Relaxed surfaces of TeHf2Ge6Nb4Sb5 (P4/nmm)

Miller indices refer to the conventional cell with roughly a = 3.7 Å, c = 51.5 Å. A slab's termination, or an adsorbate's site, needn't be the most stable one. Unless it was free, the lattice is the bulk crystal's, which may come from another functional.

A (111) slab (48 Ge, 16 Hf, 32 Nb, 40 Sb and 8 Te atoms), relaxed in r2SCAN with the first 56 atoms held:
144
Lattice="5.2927 0 0 2.6464 51.9088 0 0 0 25.4031" pbc="T T F"
Ge 3.97 38.281 10.698
Ge 6.616 38.281 10.698
Hf 2.646 15.278 10.849
Sb 5.293 16.497 10.911
Sb 2.646 18.387 11.008
Nb 5.293 19.557 11.067
Ge 3.97 46.532 11.119
Ge 6.616 46.532 11.119
Nb 2.646 23.59 11.273
Sb 5.293 24.752 11.332
Sb 2.646 26.617 11.428
Nb 5.293 27.779 11.487
Ge 1.323 4.837 11.641
Ge 3.97 4.837 11.641
Nb 2.646 31.812 11.693
Sb 5.293 32.982 11.753
Sb 2.646 34.872 11.849
Hf 5.293 36.091 11.911
Ge 1.323 13.088 12.062
Ge 3.97 13.088 12.062
Nb 2.646 40.255 12.124
Sb 5.293 41.425 12.184
Sb 2.646 43.273 12.278
Nb 5.293 44.435 12.337
Ge 1.323 21.497 12.491
Ge 3.97 21.497 12.491
Hf 2.646 48.566 12.548
Te 5.293 49.92 12.617
Te 5.293 1.314 12.786
Hf 2.646 2.668 12.855
Ge 3.97 29.737 12.912
Ge 6.616 29.737 12.912
Nb 5.293 6.799 13.066
Sb 2.646 7.961 13.125
Sb 5.293 9.809 13.22
Nb 2.646 10.979 13.279
Ge 3.97 38.146 13.341
Ge 6.616 38.146 13.341
Hf 5.293 15.143 13.492
Sb 2.646 16.362 13.554
Sb 5.293 18.253 13.651
Nb 2.646 19.422 13.71
Ge 3.97 46.397 13.762
Ge 6.616 46.397 13.762
Nb 5.293 23.455 13.916
Sb 2.646 24.617 13.975
Sb 5.293 26.482 14.071
Nb 2.646 27.644 14.13
Ge 1.323 4.702 14.284
Ge 3.97 4.702 14.284
Nb 5.293 31.677 14.336
Sb 2.646 32.847 14.396
Sb 5.293 34.737 14.492
Hf 2.646 35.956 14.554
Ge 1.323 12.953 14.705
Ge 3.97 12.953 14.705
Te 5.293 2.059 7.172
Sb 2.646 8.067 7.73
Ge 3.968 29.989 7.734
Ge 6.617 29.989 7.734
Sb 5.293 10.324 7.814
Hf 2.646 2.925 7.902
Sb 2.646 16.518 7.987
Nb 5.293 7.144 8.063
Ge 3.998 38.484 8.137
Ge 6.588 38.484 8.137
Sb 5.293 18.728 8.243
Nb 2.646 11.173 8.259
Hf 5.293 15.479 8.351
Ge 3.957 46.539 8.522
Ge 6.628 46.539 8.522
Nb 2.646 19.617 8.637
Sb 2.646 24.811 8.55
Sb 5.293 26.851 8.689
Nb 5.293 23.765 8.831
Ge 1.336 5.051 8.911
Ge 3.957 5.051 8.911
Nb 2.646 27.928 8.944
Sb 2.646 32.922 9.01
Sb 5.293 35.147 8.972
Nb 5.293 31.895 9.159
Hf 2.646 36.272 9.249
Ge 1.318 13.193 9.27
Ge 3.975 13.193 9.27
Sb 2.646 41.38 9.388
Sb 5.293 43.647 9.473
Nb 5.293 40.353 9.575
Ge 1.322 21.647 9.708
Ge 3.971 21.647 9.708
Nb 2.646 44.58 9.803
Te 2.646 49.841 9.832
Hf 5.293 48.597 9.934
Te 2.646 1.369 10.171
Hf 5.293 2.808 10.208
Ge 3.967 29.856 10.317
Ge 6.618 29.856 10.317
Nb 2.646 6.946 10.476
Sb 5.293 8.164 10.534
Sb 2.646 9.908 10.622
Nb 5.293 11.126 10.673
Nb 5.293 40.108 14.731
Sb 2.646 41.326 14.781
Sb 5.293 43.07 14.869
Nb 2.646 44.289 14.927
Ge 1.326 21.378 15.087
Ge 3.967 21.378 15.087
Hf 5.293 48.426 15.195
Te 2.646 49.865 15.232
Hf 5.293 2.637 15.47
Te 2.646 1.393 15.571
Nb 2.646 6.654 15.601
Ge 3.971 29.587 15.695
Ge 6.615 29.587 15.695
Nb 5.293 10.882 15.828
Sb 5.293 7.587 15.93
Sb 2.646 9.854 16.015
Ge 3.975 38.041 16.133
Ge 6.611 38.041 16.133
Hf 2.646 14.962 16.154
Nb 5.293 19.339 16.244
Sb 5.293 16.088 16.431
Sb 2.646 18.312 16.393
Nb 2.646 23.306 16.459
Ge 3.957 46.183 16.492
Ge 6.629 46.183 16.492
Nb 5.293 27.469 16.572
Sb 5.293 24.383 16.714
Nb 2.646 31.618 16.766
Ge 1.336 4.695 16.881
Ge 3.957 4.695 16.881
Sb 2.646 26.423 16.853
Hf 5.293 35.755 17.052
Nb 2.646 40.061 17.144
Sb 5.293 32.507 17.16
Ge 1.295 12.751 17.266
Ge 3.998 12.751 17.266
Nb 5.293 44.09 17.34
Sb 2.646 34.716 17.416
Hf 2.646 48.309 17.501
Sb 5.293 40.91 17.589
Ge 1.324 21.245 17.67
Ge 3.968 21.245 17.67
Sb 2.646 43.167 17.673
Te 5.293 49.175 18.231

A (110) slab (48 Ge, 16 Hf, 32 Nb, 40 Sb and 8 Te atoms), relaxed in r2SCAN with the first 60 atoms held:
144
Lattice="5.2927 0 0 0 51.8413 0 0 0 25.5855" pbc="T T F"
Te 0 1.654 11.47
Hf 2.646 3.01 11.47
Nb 0 7.145 11.47
Sb 2.646 8.309 11.47
Sb 0 10.16 11.47
Nb 2.646 11.331 11.47
Hf 0 15.501 11.47
Sb 2.646 16.721 11.47
Sb 0 18.614 11.47
Nb 2.646 19.785 11.47
Nb 0 23.824 11.47
Sb 2.646 24.987 11.47
Sb 0 26.855 11.47
Nb 2.646 28.018 11.47
Nb 0 32.056 11.47
Sb 2.646 33.227 11.47
Sb 0 35.12 11.47
Hf 2.646 36.341 11.47
Nb 0 40.51 11.47
Sb 2.646 41.681 11.47
Sb 0 43.532 11.47
Nb 2.646 44.696 11.47
Hf 0 48.832 11.47
Te 2.646 50.188 11.47
Ge 1.323 5.114 12.793
Ge 3.97 5.114 12.793
Ge 1.323 13.375 12.793
Ge 3.97 13.375 12.793
Ge 1.323 21.795 12.793
Ge 3.97 21.795 12.793
Ge 1.323 30.046 12.793
Ge 3.97 30.046 12.793
Ge 1.323 38.466 12.793
Ge 3.97 38.466 12.793
Ge 1.323 46.727 12.793
Ge 3.97 46.727 12.793
Te 2.646 1.654 14.116
Hf 0 3.01 14.116
Nb 2.646 7.145 14.116
Sb 0 8.309 14.116
Sb 2.646 10.16 14.116
Nb 0 11.331 14.116
Hf 2.646 15.501 14.116
Sb 0 16.721 14.116
Sb 2.646 18.614 14.116
Nb 0 19.785 14.116
Nb 2.646 23.824 14.116
Sb 0 24.987 14.116
Sb 2.646 26.855 14.116
Nb 0 28.018 14.116
Nb 2.646 32.056 14.116
Sb 0 33.227 14.116
Sb 2.646 35.12 14.116
Hf 0 36.341 14.116
Nb 2.646 40.51 14.116
Sb 0 41.681 14.116
Sb 2.646 43.532 14.116
Nb 0 44.696 14.116
Hf 2.646 48.832 14.116
Te 0 50.188 14.116
Ge 1.334 5.247 7.59
Ge 3.958 5.247 7.59
Ge 1.293 13.317 7.619
Ge 4 13.317 7.619
Ge 1.322 30.036 7.606
Ge 3.97 30.036 7.606
Ge 1.314 46.593 7.592
Ge 3.979 46.593 7.592
Sb 2.646 35.251 8.55
Sb 0 8.079 8.646
Sb 0 16.594 8.569
Sb 2.646 43.742 8.635
Te 2.646 1.905 8.701
Sb 2.646 10.35 8.687
Sb 2.646 18.815 8.714
Sb 0 24.896 8.691
Sb 2.646 26.95 8.723
Sb 0 33.035 8.73
Sb 0 41.494 8.682
Te 0 49.949 8.702
Hf 2.646 15.472 8.823
Hf 0 3.14 8.879
Nb 2.646 7.138 8.94
Nb 0 11.374 8.938
Nb 0 28.042 8.926
Nb 2.646 32.035 8.924
Nb 0 44.677 8.937
Hf 2.646 48.711 8.888
Nb 0 19.737 9.039
Nb 2.646 23.869 9.023
Hf 0 36.282 8.964
Nb 2.646 40.56 9.053
Ge 1.324 21.808 10.012
Ge 3.969 21.808 10.012
Ge 1.322 38.5 9.989
Ge 3.971 38.5 9.989
Ge 1.33 5.146 10.197
Ge 3.963 5.146 10.197
Ge 1.324 13.37 10.197
Ge 3.969 13.37 10.197
Ge 1.322 30.039 10.191
Ge 3.97 30.039 10.191
Ge 1.315 46.691 10.189
Ge 3.977 46.691 10.189
Ge 1.322 21.803 15.394
Ge 3.971 21.803 15.394
Ge 1.324 38.48 15.399
Ge 3.968 38.48 15.399
Ge 1.334 5.174 15.566
Ge 3.959 5.174 15.566
Ge 1.316 13.336 15.602
Ge 3.977 13.336 15.602
Ge 1.324 30.034 15.574
Ge 3.969 30.034 15.574
Ge 1.314 46.666 15.555
Ge 3.979 46.666 15.555
Hf 2.646 3.018 16.488
Nb 0 7.215 16.537
Nb 2.646 11.28 16.535
Nb 0 32.105 16.549
Hf 0 48.82 16.488
Hf 0 15.559 16.622
Nb 2.646 27.972 16.561
Nb 0 40.497 16.639
Nb 2.646 44.627 16.55
Nb 2.646 19.805 16.661
Nb 0 23.799 16.659
Hf 2.646 36.375 16.753
Sb 2.646 8.134 16.91
Sb 0 10.403 16.931
Sb 0 18.807 16.861
Sb 2.646 24.893 16.863
Sb 0 26.943 16.894
Sb 2.646 33.034 16.868
Sb 2.646 41.491 16.932
Sb 0 43.648 16.898
Sb 2.646 16.6 17.033
Sb 0 35.235 17.002
Te 0 2.072 17.111
Te 2.646 49.741 17.13
Ge 1.323 21.803 17.979
Ge 3.97 21.803 17.979
Ge 1.297 38.541 17.978
Ge 3.996 38.541 17.978

A (110) slab (48 Ge, 16 Hf, 32 Nb, 40 Sb and 8 Te atoms), relaxed in r2SCAN with the first 72 atoms held:
144
Lattice="5.2927 0 0 0 51.8413 0 0 0 24.2623" pbc="T T F"
Te 2.646 1.654 10.146
Hf 0 3.01 10.146
Nb 2.646 7.145 10.146
Sb 0 8.309 10.146
Sb 2.646 10.16 10.146
Nb 0 11.331 10.146
Hf 2.646 15.501 10.146
Sb 0 16.721 10.146
Sb 2.646 18.614 10.146
Nb 0 19.785 10.146
Nb 2.646 23.824 10.146
Sb 0 24.987 10.146
Sb 2.646 26.855 10.146
Nb 0 28.018 10.146
Nb 2.646 32.056 10.146
Sb 0 33.227 10.146
Sb 2.646 35.12 10.146
Hf 0 36.341 10.146
Nb 2.646 40.51 10.146
Sb 0 41.681 10.146
Sb 2.646 43.532 10.146
Nb 0 44.696 10.146
Hf 2.646 48.832 10.146
Te 0 50.188 10.146
Ge 1.323 5.114 11.47
Ge 3.97 5.114 11.47
Ge 1.323 13.375 11.47
Ge 3.97 13.375 11.47
Ge 1.323 21.795 11.47
Ge 3.97 21.795 11.47
Ge 1.323 30.046 11.47
Ge 3.97 30.046 11.47
Ge 1.323 38.466 11.47
Ge 3.97 38.466 11.47
Ge 1.323 46.727 11.47
Ge 3.97 46.727 11.47
Te 0 1.654 12.793
Hf 2.646 3.01 12.793
Nb 0 7.145 12.793
Sb 2.646 8.309 12.793
Sb 0 10.16 12.793
Nb 2.646 11.331 12.793
Hf 0 15.501 12.793
Sb 2.646 16.721 12.793
Sb 0 18.614 12.793
Nb 2.646 19.785 12.793
Nb 0 23.824 12.793
Sb 2.646 24.987 12.793
Sb 0 26.855 12.793
Nb 2.646 28.018 12.793
Nb 0 32.056 12.793
Sb 2.646 33.227 12.793
Sb 0 35.12 12.793
Hf 2.646 36.341 12.793
Nb 0 40.51 12.793
Sb 2.646 41.681 12.793
Sb 0 43.532 12.793
Nb 2.646 44.696 12.793
Hf 0 48.832 12.793
Te 2.646 50.188 12.793
Ge 1.323 5.114 14.116
Ge 3.97 5.114 14.116
Ge 1.323 13.375 14.116
Ge 3.97 13.375 14.116
Ge 1.323 21.795 14.116
Ge 3.97 21.795 14.116
Ge 1.323 30.046 14.116
Ge 3.97 30.046 14.116
Ge 1.323 38.466 14.116
Ge 3.97 38.466 14.116
Ge 1.323 46.727 14.116
Ge 3.97 46.727 14.116
Te 0 2.074 7.148
Te 2.646 49.768 7.148
Sb 2.646 16.595 7.22
Sb 0 35.247 7.22
Sb 0 10.393 7.335
Sb 2.646 41.448 7.335
Sb 2.646 8.134 7.352
Sb 0 18.801 7.369
Sb 2.646 24.904 7.367
Sb 0 26.937 7.367
Sb 2.646 33.04 7.369
Sb 0 43.707 7.352
Hf 0 15.579 7.638
Hf 2.646 36.262 7.638
Nb 0 7.215 7.724
Nb 2.646 11.282 7.727
Nb 2.646 19.72 7.713
Nb 0 23.879 7.704
Nb 2.646 27.962 7.704
Nb 0 32.121 7.713
Nb 0 40.559 7.727
Nb 2.646 44.627 7.724
Hf 2.646 3.018 7.775
Hf 0 48.823 7.775
Ge 1.333 5.173 8.7
Ge 3.959 5.173 8.7
Ge 1.318 13.34 8.663
Ge 3.974 13.34 8.663
Ge 1.322 21.803 8.683
Ge 3.971 21.803 8.683
Ge 1.324 30.038 8.683
Ge 3.969 30.038 8.683
Ge 1.328 38.501 8.663
Ge 3.965 38.501 8.663
Ge 1.313 46.668 8.7
Ge 3.98 46.668 8.7
Nb 2.646 7.128 15.329
Nb 0 11.363 15.34
Nb 0 19.813 15.345
Nb 2.646 32.028 15.345
Nb 2.646 40.478 15.34
Nb 0 44.713 15.329
Hf 0 3.109 15.405
Nb 2.646 23.788 15.359
Nb 0 28.053 15.359
Hf 2.646 48.732 15.405
Hf 2.646 15.455 15.463
Sb 2.646 18.809 15.532
Sb 0 24.877 15.545
Sb 2.646 26.965 15.545
Sb 0 33.032 15.532
Hf 0 36.386 15.463
Te 2.646 1.873 15.563
Sb 0 8.076 15.613
Sb 2.646 10.347 15.58
Sb 0 41.494 15.58
Sb 2.646 43.766 15.613
Te 0 49.968 15.563
Sb 0 16.59 15.683
Sb 2.646 35.252 15.683
Ge 1.337 5.236 16.709
Ge 3.956 5.236 16.709
Ge 1.295 13.301 16.684
Ge 3.998 13.301 16.684
Ge 1.323 21.791 16.693
Ge 3.97 21.791 16.693
Ge 1.323 30.05 16.693
Ge 3.969 30.05 16.693
Ge 1.351 38.54 16.684
Ge 3.941 38.54 16.684
Ge 1.31 46.605 16.709
Ge 3.983 46.605 16.709

A (112) slab (48 Ge, 16 Hf, 32 Nb, 40 Sb and 8 Te atoms), relaxed in r2SCAN with the first 66 atoms held:
144
Lattice="5.2927 0 0 0 52.1107 0 0 0 26.9171" pbc="T T F"
Sb 2.646 15.963 11.208
Ge 1.323 29.353 11.245
Ge 3.97 29.353 11.245
Ge 1.323 4.281 11.345
Ge 3.97 4.281 11.345
Sb 2.646 42.904 11.298
Sb 0 17.846 11.4
Nb 0 44.061 11.416
Nb 2.646 19.011 11.519
Hf 2.646 48.176 11.837
Nb 0 23.028 11.929
Sb 2.646 24.186 12.047
Te 0 49.525 11.974
Ge 1.323 37.73 12.1
Ge 3.97 37.73 12.1
Ge 1.323 12.499 12.184
Ge 3.97 12.499 12.184
Sb 0 26.044 12.237
Te 2.646 0.704 12.31
Hf 0 2.053 12.448
Nb 2.646 27.201 12.355
Nb 0 31.218 12.765
Nb 2.646 6.168 12.868
Sb 2.646 32.383 12.884
Ge 1.323 45.948 12.939
Ge 3.97 45.948 12.939
Sb 0 7.326 12.986
Ge 1.323 20.876 13.04
Ge 3.97 20.876 13.04
Sb 0 34.267 13.077
Sb 2.646 9.167 13.174
Hf 2.646 35.481 13.201
Nb 0 10.332 13.293
Nb 0 39.629 13.624
Hf 2.646 14.48 13.717
Sb 2.646 40.794 13.743
Sb 0 15.694 13.841
Ge 1.323 29.084 13.878
Ge 3.97 29.084 13.878
Sb 0 42.635 13.931
Ge 1.323 4.012 13.978
Ge 3.97 4.012 13.978
Sb 2.646 17.577 14.033
Nb 2.646 43.793 14.049
Nb 0 18.742 14.152
Hf 0 47.907 14.469
Nb 2.646 22.76 14.562
Te 2.646 49.256 14.607
Sb 0 23.917 14.68
Ge 1.323 37.461 14.733
Ge 3.97 37.461 14.733
Ge 1.323 12.231 14.817
Ge 3.97 12.231 14.817
Te 0 0.436 14.943
Sb 2.646 25.775 14.87
Nb 0 26.932 14.988
Hf 2.646 1.785 15.081
Nb 2.646 30.95 15.398
Nb 0 5.899 15.501
Sb 0 32.115 15.517
Sb 2.646 7.057 15.619
Ge 1.323 45.679 15.572
Ge 3.97 45.679 15.572
Ge 1.323 20.607 15.672
Ge 3.97 20.607 15.672
Sb 2.646 33.998 15.709
Sb 2.646 32.437 7.433
Sb 0 34.897 7.535
Ge 1.333 46.341 7.748
Ge 3.96 46.341 7.748
Nb 0 31.733 7.803
Hf 2.646 35.908 8.09
Sb 2.646 41.156 8.346
Sb 0 43.413 8.485
Ge 1.343 29.555 8.561
Ge 3.95 29.555 8.561
Nb 0 40.191 8.618
Nb 2.646 44.297 8.896
Te 2.646 49.574 9.198
Te 0 1.478 9.347
Sb 0 24.257 9.26
Ge 1.331 38.041 9.309
Ge 3.962 38.041 9.309
Hf 0 48.317 9.255
Nb 2.646 23.254 9.521
Sb 2.646 26.36 9.538
Ge 1.355 12.677 9.616
Ge 3.938 12.677 9.616
Nb 0 27.441 9.815
Hf 2.646 2.299 10.097
Sb 2.646 7.44 10.205
Nb 2.646 31.482 10.197
Ge 1.325 21.118 10.339
Ge 3.968 21.118 10.339
Sb 0 32.661 10.318
Ge 1.331 46.176 10.341
Ge 3.962 46.176 10.341
Sb 0 9.644 10.38
Sb 2.646 34.473 10.436
Nb 0 6.412 10.479
Hf 0 35.724 10.496
Nb 2.646 10.59 10.777
Nb 2.646 39.885 11.029
Hf 0 14.708 11.071
Sb 0 41.104 11.126
Sb 0 8.856 15.791
Hf 0 35.252 15.846
Nb 2.646 10.075 15.888
Nb 2.646 39.371 16.14
Hf 0 14.237 16.421
Nb 0 43.549 16.438
Sb 2.646 15.488 16.481
Sb 0 40.317 16.537
Ge 1.331 3.784 16.577
Ge 3.962 3.784 16.577
Sb 0 17.299 16.599
Ge 1.325 28.843 16.578
Ge 3.968 28.843 16.578
Nb 2.646 18.478 16.72
Sb 2.646 42.52 16.712
Hf 2.646 47.662 16.821
Nb 0 22.52 17.102
Ge 1.355 37.283 17.301
Ge 3.938 37.283 17.301
Sb 2.646 23.6 17.38
Nb 2.646 26.707 17.396
Ge 1.331 11.92 17.609
Ge 3.962 11.92 17.609
Te 0 48.482 17.57
Te 2.646 0.387 17.719
Hf 0 1.644 17.662
Sb 0 25.704 17.658
Nb 2.646 5.663 18.021
Nb 0 9.769 18.299
Sb 0 6.547 18.432
Ge 1.343 20.405 18.356
Ge 3.95 20.405 18.356
Sb 2.646 8.805 18.571
Hf 2.646 14.052 18.827
Nb 0 18.227 19.114
Ge 1.333 3.62 19.169
Ge 3.96 3.62 19.169
Sb 0 15.064 19.382
Sb 2.646 17.524 19.484

A (114) slab (48 Ge, 16 Hf, 32 Nb, 40 Sb and 8 Te atoms), relaxed in r2SCAN with the first 52 atoms held:
144
Lattice="5.2927 0 0 0 52.9109 0 0 0 24.9978" pbc="T T F"
Hf 0 1.096 10.508
Sb 2.646 15.059 10.658
Sb 0 42.387 10.837
Sb 0 16.914 11.037
Nb 2.646 30.614 11.134
Ge 1.323 37.159 11.12
Ge 3.97 37.159 11.12
Nb 2.646 43.527 11.069
Nb 2.646 5.148 11.336
Ge 1.323 11.516 11.285
Ge 3.97 11.516 11.285
Nb 2.646 18.061 11.271
Sb 0 31.761 11.368
Sb 0 6.288 11.568
Sb 2.646 33.616 11.747
Sb 2.646 8.101 11.939
Hf 0 47.58 11.897
Ge 1.323 28.38 12.028
Ge 3.97 28.38 12.028
Hf 0 34.812 11.991
Nb 0 22.018 12.079
Ge 1.323 2.893 12.226
Ge 3.97 2.893 12.226
Nb 0 9.249 12.173
Te 2.646 48.908 12.168
Sb 2.646 23.158 12.312
Sb 0 24.988 12.686
Nb 2.646 38.897 12.825
Ge 1.323 45.253 12.772
Ge 3.97 45.253 12.772
Te 0 52.149 12.83
Nb 2.646 26.128 12.918
Hf 2.646 13.334 13.007
Ge 1.323 19.766 12.97
Ge 3.97 19.766 12.97
Hf 2.646 0.566 13.101
Sb 0 40.045 13.059
Sb 0 14.53 13.251
Sb 2.646 41.858 13.429
Sb 2.646 16.385 13.63
Nb 0 30.085 13.726
Ge 1.323 36.63 13.712
Ge 3.97 36.63 13.712
Nb 0 42.998 13.662
Nb 0 4.619 13.928
Ge 1.323 10.987 13.878
Ge 3.97 10.987 13.878
Nb 0 17.532 13.864
Sb 2.646 31.232 13.961
Sb 2.646 5.759 14.161
Sb 0 33.087 14.339
Hf 2.646 47.05 14.49
Te 0 0.799 7.386
Sb 0 26.598 7.362
Sb 0 15.427 7.687
Sb 0 40.837 7.711
Ge 1.317 46.145 7.651
Ge 3.976 46.145 7.651
Ge 1.327 20.762 7.884
Ge 3.965 20.762 7.884
Nb 2.646 39.895 7.92
Hf 2.646 14.337 8.01
Nb 2.646 27.14 8.008
Sb 2.646 43.127 8.1
Hf 2.646 1.534 8.235
Sb 2.646 17.658 8.382
Ge 1.325 37.688 8.474
Ge 3.967 37.688 8.474
Ge 1.357 11.901 8.649
Ge 3.936 11.901 8.649
Sb 2.646 32.1 8.61
Nb 0 43.996 8.574
Nb 0 31.142 8.749
Sb 2.646 6.707 8.808
Nb 0 18.56 8.773
Nb 0 5.678 8.949
Sb 0 34.3 8.96
Sb 0 8.711 9.268
Hf 2.646 47.97 9.347
Ge 1.328 28.937 9.366
Ge 3.965 28.937 9.366
Hf 2.646 35.308 9.447
Te 0 49.224 9.397
Ge 1.339 3.487 9.55
Ge 3.954 3.487 9.55
Nb 2.646 22.451 9.562
Sb 0 23.604 9.581
Nb 2.646 9.738 9.671
Sb 2.646 25.392 10.042
Ge 1.311 45.731 10.211
Ge 3.981 45.731 10.211
Hf 0 13.879 10.323
Nb 0 26.647 10.345
Nb 0 39.417 10.296
Te 2.646 52.583 10.259
Ge 1.317 20.279 10.426
Ge 3.976 20.279 10.426
Sb 2.646 40.602 10.5
Sb 0 7.544 14.497
Ge 1.329 27.867 14.571
Ge 3.963 27.867 14.571
Nb 2.646 8.729 14.702
Nb 2.646 21.499 14.653
Hf 2.646 34.267 14.675
Te 0 48.474 14.739
Ge 1.335 2.415 14.787
Ge 3.958 2.415 14.787
Sb 0 22.754 14.956
Nb 0 38.408 15.327
Sb 2.646 24.542 15.417
Nb 0 25.695 15.436
Ge 1.307 44.659 15.448
Ge 3.985 44.659 15.448
Hf 0 12.838 15.551
Ge 1.319 19.209 15.632
Ge 3.974 19.209 15.632
Te 2.646 51.833 15.601
Hf 0 0.176 15.651
Sb 2.646 39.435 15.73
Sb 2.646 13.846 16.037
Nb 2.646 42.468 16.049
Nb 2.646 17.004 16.249
Nb 2.646 29.586 16.224
Sb 0 41.439 16.19
Ge 1.29 36.245 16.349
Ge 4.003 36.245 16.349
Nb 2.646 4.15 16.423
Sb 0 16.046 16.388
Ge 1.321 10.458 16.524
Ge 3.972 10.458 16.524
Sb 0 30.488 16.615
Hf 0 46.611 16.763
Sb 0 5.019 16.898
Nb 0 21.006 16.99
Hf 0 33.809 16.988
Nb 0 8.251 17.077
Ge 1.319 27.384 17.113
Ge 3.974 27.384 17.113
Ge 1.329 2.001 17.347
Ge 3.963 2.001 17.347
Sb 2.646 7.309 17.287
Sb 2.646 32.719 17.311
Sb 2.646 21.548 17.636
Te 2.646 47.347 17.612
